Relaxed crystal structures

C6H12P6O2N8Cl6 (P-1), relaxed in r2SCAN+rVV10:
{"group": "P-1", "cell": {"a": 8.016, "b": 8.458, "c": 9.208, "alpha": 104.46, "beta": 100.44, "gamma": 116.2}, "sites": [["C", "2i", 0.0428, 0.2194, 0.4243], ["C", "2i", 0.1095, 0.8701, 0.7412], ["C", "2i", 0.2437, 0.788, 0.748], ["H", "2i", 0.0729, 0.118, 0.4588], ["H", "2i", 0.0319, 0.8421, 0.8257], ["H", "2i", 0.1805, 0.3378, 0.4326], ["H", "2i", 0.1607, 0.6339, 0.711], ["H", "2i", 0.2004, 0.0241, 0.7778], ["H", "2i", 0.3461, 0.8462, 0.8685], ["P", "2i", 0.2337, 0.7775, 0.4505], ["P", "2i", 0.3261, 0.6248, 0.1951], ["P", "2i", 0.4036, 0.9902, 0.2764], ["O", "2i", 0.0171, 0.6926, 0.4533], ["N", "2i", 0.2361, 0.6054, 0.3323], ["N", "2i", 0.3054, 0.9648, 0.4092], ["N", "2i", 0.361, 0.8379, 0.6406], ["N", "2i", 0.3817, 0.8068, 0.1514], ["Cl", "2i", 0.1414, 0.3909, 0.9968], ["Cl", "2i", 0.2864, 0.0979, 0.1444], ["Cl", "2i", 0.4355, 0.4057, 0.7602]]}

Be3PON3 (Cmc21), relaxed in r2SCAN+rVV10:
{"group": "Cmc2_1", "cell": {"a": 5.544, "b": 9.648, "c": 4.522}, "sites": [["Be", "8b", 0.2611, 0.1668, 0.003], ["Be", "4a", 0, 0.4197, 0.0147], ["P", "4a", 0, 0.0888, 0.4873], ["N", "8b", 0.2441, 0.1641, 0.3844], ["N", "4a", 0, 0.0761, 0.8613], ["O", "4a", 0, 0.4181, 0.3877]]}

Be7P3ON9 (Pmc21), relaxed in r2SCAN+rVV10:
{"group": "Pmc2_1", "cell": {"a": 13.956, "b": 4.848, "c": 4.545}, "sites": [["Be", "4c", 0.1036, 0.3383, 0.005], ["Be", "4c", 0.1983, 0.838, 0.005], ["Be", "4c", 0.4055, 0.8359, 0.0049], ["Be", "2b", 0.5, 0.658, 0.5145], ["P", "2a", 0, 0.1769, 0.4894], ["P", "4c", 0.302, 0.6775, 0.4894], ["N", "2a", 0, 0.15, 0.8615], ["N", "4c", 0.3016, 0.6495, 0.8617], ["N", "4c", 0.0966, 0.3269, 0.3843], ["N", "4c", 0.2053, 0.8273, 0.3843], ["N", "4c", 0.3991, 0.8275, 0.3856], ["O", "2b", 0.5, 0.6685, 0.8875]]}

Be7P3ON9 (Pmm2), relaxed in r2SCAN+rVV10:
{"group": "Pmm2", "cell": {"a": 13.947, "b": 2.77, "c": 3.958}, "sites": [["Be", "2f", 0.1039, 0.5, 0.52], ["Be", "2e", 0.198, 0, 0.0199], ["Be", "2e", 0.4058, 0, 0.0218], ["Be", "1d", 0.5, 0.5, 0.531], ["P", "1a", 0, 0, -0.0091], ["P", "2f", 0.3018, 0.5, 0.4913], ["N", "1b", 0, 0.5, 0.2439], ["N", "2e", 0.3016, 0, 0.7445], ["N", "2e", 0.0969, 0, 0.7706], ["N", "2f", 0.205, 0.5, 0.2706], ["N", "2f", 0.3993, 0.5, 0.2727], ["O", "1c", 0.5, 0, 0.7778]]}

Be2PN3 (Imm2), relaxed in r2SCAN+rVV10:
{"group": "Imm2", "cell": {"a": 8.41, "b": 2.777, "c": 3.973}, "sites": [["Be", "4c", 0.3281, 0, 0.02], ["P", "2a", 0, 0, 0.9907], ["N", "4c", 0.1606, 0, 0.7705], ["N", "2b", 0, 0.5, 0.2432]]}

Be3BPON4 (P21), relaxed in r2SCAN+rVV10:
{"group": "P2_1", "cell": {"a": 7.187, "b": 4.452, "c": 4.77, "beta": 109.79}, "sites": [["Be", "2a", -0.0012, 0.4944, 0.1675], ["Be", "2a", 0.3987, 0.5, 0.367], ["Be", "2a", 0.402, 0.0003, 0.0361], ["B", "2a", 0.1995, 0.4974, 0.7624], ["P", "2a", 0.1983, -0.0062, 0.4367], ["N", "2a", 0.9906, 0.8851, 0.1749], ["N", "2a", 0.2018, 0.3654, 0.4592], ["N", "2a", 0.2053, 0.8519, 0.7592], ["N", "2a", 0.3895, 0.8814, 0.3631], ["O", "2a", 0.3852, 0.3844, 0.0134]]}

Be2BPN4 (Pmn21), relaxed in r2SCAN+rVV10:
{"group": "Pmn2_1", "cell": {"a": 5.376, "b": 4.791, "c": 4.47}, "sites": [["Be", "4b", 0.2502, 0.3325, 0], ["B", "2a", 0, 0.1628, 0.5035], ["P", "2a", 0, 0.8421, 0.0017], ["N", "4b", 0.2552, 0.6779, 0.8891], ["N", "2a", 0, 0.1576, 0.8585], ["N", "2a", 0, 0.8566, 0.3713]]}

Be3AlPON4 (P21), relaxed in r2SCAN+rVV10:
{"group": "P2_1", "cell": {"a": 7.547, "b": 4.618, "c": 4.891, "beta": 108.81}, "sites": [["Be", "2a", 0.0011, 0.5, 0.168], ["Be", "2a", 0.407, 0.5, 0.3684], ["Be", "2a", 0.4015, 0.0041, 0.0324], ["Al", "2a", 0.2009, 0.4955, 0.7666], ["P", "2a", 0.2083, 0.0002, 0.4212], ["N", "2a", 0.0189, 0.8764, 0.1741], ["N", "2a", 0.205, 0.3577, 0.412], ["N", "2a", 0.2045, 0.901, 0.7468], ["N", "2a", 0.395, 0.8787, 0.3606], ["O", "2a", 0.4105, 0.3772, 0.0386]]}

Be2AlPN4 (Pmn21), relaxed in r2SCAN+rVV10:
{"group": "Pmn2_1", "cell": {"a": 5.811, "b": 4.934, "c": 4.664}, "sites": [["Be", "4b", 0.2506, 0.3326, 0], ["Al", "2a", 0, 0.1667, 0.4953], ["P", "2a", 0, 0.8205, 0.0017], ["N", "4b", 0.229, 0.6643, 0.8766], ["N", "2a", 0, 0.1431, 0.8998], ["N", "2a", 0, 0.8105, 0.3559]]}

Be8BPO6N4 (P21), relaxed in r2SCAN+rVV10:
{"group": "P2_1", "cell": {"a": 5.373, "b": 4.417, "c": 11.848, "beta": 96.51}, "sites": [["Be", "2a", 0.0328, 0, 0.1367], ["Be", "2a", 0.5355, 0, 0.1367], ["Be", "2a", 0.0663, 0.5132, 0.2708], ["Be", "2a", 0.5691, 0.5132, 0.2708], ["Be", "2a", 0.8338, 0.013, 0.3352], ["Be", "2a", 0.3338, 0.0133, 0.3352], ["Be", "2a", 0.8669, 0.513, 0.4675], ["Be", "2a", 0.3668, 0.513, 0.4673], ["B", "2a", 0.7666, 0.5046, 0.0663], ["P", "2a", 0.2661, 0.5021, 0.0642], ["N", "2a", 0.7661, 0.8601, 0.0644], ["N", "2a", 0.2647, 0.874, 0.0586], ["N", "2a", 0.0278, 0.3903, 0.1314], ["N", "2a", 0.5379, 0.3903, 0.1314], ["O", "2a", 0.0677, 0.8887, 0.2698], ["O", "2a", 0.5672, 0.8887, 0.2698], ["O", "2a", 0.834, 0.389, 0.336], ["O", "2a", 0.3339, 0.3894, 0.3357], ["O", "2a", 0.8667, 0.8895, 0.4669], ["O", "2a", 0.3668, 0.8896, 0.467]]}

Be6BPO4N4 (Pmn21), relaxed in r2SCAN+rVV10:
{"group": "Pmn2_1", "cell": {"a": 5.373, "b": 18.885, "c": 4.427}, "sites": [["Be", "4b", 0.2499, 0.0425, 0.5], ["Be", "4b", 0.2487, 0.2122, -0.0005], ["Be", "4b", 0.2486, 0.2958, 0.5129], ["Be", "4b", 0.25, 0.4589, 0.0126], ["Be", "2a", 0, 0.3359, 0.0127], ["Be", "2a", 0, 0.6641, 0.513], ["Be", "2a", 0, 0.4183, 0.5127], ["Be", "2a", 0, 0.5819, 0.0127], ["B", "2a", 0, 0.9143, 0.5041], ["B", "2a", 0, 0.1684, 0.5039], ["P", "2a", 0, 0.0869, 0.0015], ["P", "2a", 0, 0.8329, 0.0017], ["N", "4b", 0.2552, 0.0452, 0.8892], ["N", "4b", 0.245, 0.209, 0.3899], ["N", "2a", 0, 0.0906, 0.3728], ["N", "2a", 0, 0.9131, 0.8594], ["N", "2a", 0, 0.1671, 0.8594], ["N", "2a", 0, 0.8364, 0.3732], ["O", "4b", 0.2502, 0.2952, 0.8882], ["O", "4b", 0.25, 0.4591, 0.3891], ["O", "2a", 0, 0.3364, 0.3885], ["O", "2a", 0, 0.6638, 0.8889], ["O", "2a", 0, 0.418, 0.889], ["O", "2a", 0, 0.582, 0.3891]]}

Be6BPO4N4 (P-42m), relaxed in r2SCAN+rVV10:
{"group": "P-42m", "cell": {"a": 3.801, "c": 7.734}, "sites": [["Be", "4m", 0, 0.5, 0.2556], ["Be", "1c", 0, 0, 0.5], ["Be", "1b", 0.5, 0.5, 0.5], ["B", "1d", 0.5, 0.5, 0], ["P", "1a", 0, 0, 0], ["N", "4n", 0.2555, 0.2555, 0.1197], ["O", "4n", 0.2498, 0.2498, 0.6221]]}

Be6BPO4N4 (Pnma), relaxed in r2SCAN+rVV10:
{"group": "Pnma", "cell": {"a": 18.909, "b": 5.374, "c": 4.455}, "sites": [["Be", "8d", 0.1653, 0.9988, 0.8165], ["Be", "8d", 0.0811, 0.9987, 0.331], ["Be", "4c", 0.0435, 0.25, 0.8297], ["Be", "4c", 0.0434, 0.75, 0.8292], ["B", "4c", 0.2088, 0.75, 0.3204], ["P", "4c", 0.2101, 0.25, 0.3185], ["N", "4c", 0.2099, 0.75, 0.6758], ["N", "4c", 0.2134, 0.25, 0.689], ["N", "8d", 0.1684, 0.9949, 0.2067], ["O", "8d", 0.0819, 0.0002, 0.7034], ["O", "4c", 0.0428, 0.25, 0.206], ["O", "4c", 0.0427, 0.75, 0.2053]]}
